Relaxed surfaces of Cu5AlAu4 (P4/m)

Miller indices refer to the conventional cell with roughly a = 6.3 Å, c = 3.6 Å. A slab's termination, or an adsorbate's site, needn't be the most stable one. Unless it was free, the lattice is the bulk crystal's, which may come from another functional.

A (121) slab (4 Al, 16 Au and 20 Cu atoms), relaxed in r2SCAN:
40
Lattice="7.221 0 0 -3.4538 8.8744 0 0 0 21.0081" pbc="T T F"
Au 3.464 1.791 7.104
Au -0.938 5.438 7.104
Au 4.061 7.235 7.127
Al 5.451 0.041 7.19
Au 1.211 3.564 7.209
Cu -0.573 8.036 7.237
Cu 0.695 0.955 7.264
Cu 5.952 2.595 7.254
Cu 3.717 4.48 7.279
Cu 1.568 6.242 7.251
Au 2.22 0.636 9.432
Cu 4.852 1.481 9.39
Al 0.162 2.35 9.397
Cu 2.672 3.234 9.416
Au 5.336 4.084 9.385
Cu 0.596 4.958 9.421
Cu -1.578 6.796 9.362
Au 0.991 7.759 9.366
Cu 3.49 8.6 9.377
Au 3.089 5.85 9.472
Au 6.329 1.136 11.536
Cu 3.775 0.189 11.647
Cu 1.601 2.027 11.587
Au 4.082 2.902 11.623
Cu -0.475 3.752 11.592
Al 2.035 4.635 11.611
Cu 4.566 5.505 11.618
Au -0.023 6.35 11.576
Cu 2.474 7.26 11.631
Au -2.248 8.101 11.642
Cu 5.701 2.505 13.729
Cu 1.502 6.03 13.744
Cu 0.629 0.743 13.757
Au 0.986 3.422 13.799
Cu 3.466 4.39 13.754
Al 3.967 6.944 13.818
Cu -0.684 7.824 13.772
Au 3.135 1.547 13.904
Au -1.267 5.194 13.904
Au 1.904 8.625 13.881

A (121) slab with F added as an adsorbate (4 Al, 16 Au, 20 Cu and 1 F atoms), relaxed in r2SCAN with the first 20 atoms held:
41
Lattice="7.221 0 0 -3.4538 8.8744 0 0 0 21.0081" pbc="T T F"
Al 5.451 0.041 5.94
Au 3.464 1.791 5.854
Au -0.938 5.438 5.854
Au 4.061 7.235 5.877
Cu 0.695 0.955 6.014
Cu 5.952 2.595 6.004
Au 1.211 3.564 5.959
Cu 3.717 4.48 6.029
Cu 1.568 6.242 6.001
Cu -0.573 8.036 5.987
Cu 4.852 1.481 8.14
Al 0.162 2.35 8.147
Au 5.336 4.084 8.135
Cu -1.578 6.796 8.112
Au 0.991 7.759 8.116
Cu 3.49 8.6 8.127
Au 2.22 0.636 8.182
Cu 2.672 3.234 8.166
Cu 0.596 4.958 8.171
Au 3.089 5.85 8.222
Au 6.343 1.148 10.261
Cu 1.626 2.045 10.338
Cu -0.425 3.748 10.307
Al 2.047 4.644 10.331
Au -0.006 6.367 10.313
Cu 3.769 0.223 10.373
Au 4.111 2.933 10.367
Cu 4.571 5.559 10.388
Cu 2.522 7.279 10.396
Au -2.219 8.138 10.533
Cu 0.572 0.934 12.496
Cu 5.715 2.504 12.485
Cu 3.497 4.41 12.495
Cu 1.544 6.066 12.484
Cu -0.511 7.783 12.511
Au 3.131 1.562 12.636
Au 1.036 3.487 12.561
Au -1.229 5.13 12.578
Au 1.92 8.677 12.584
Al 3.955 6.914 12.721
F -2.521 7.692 14.046
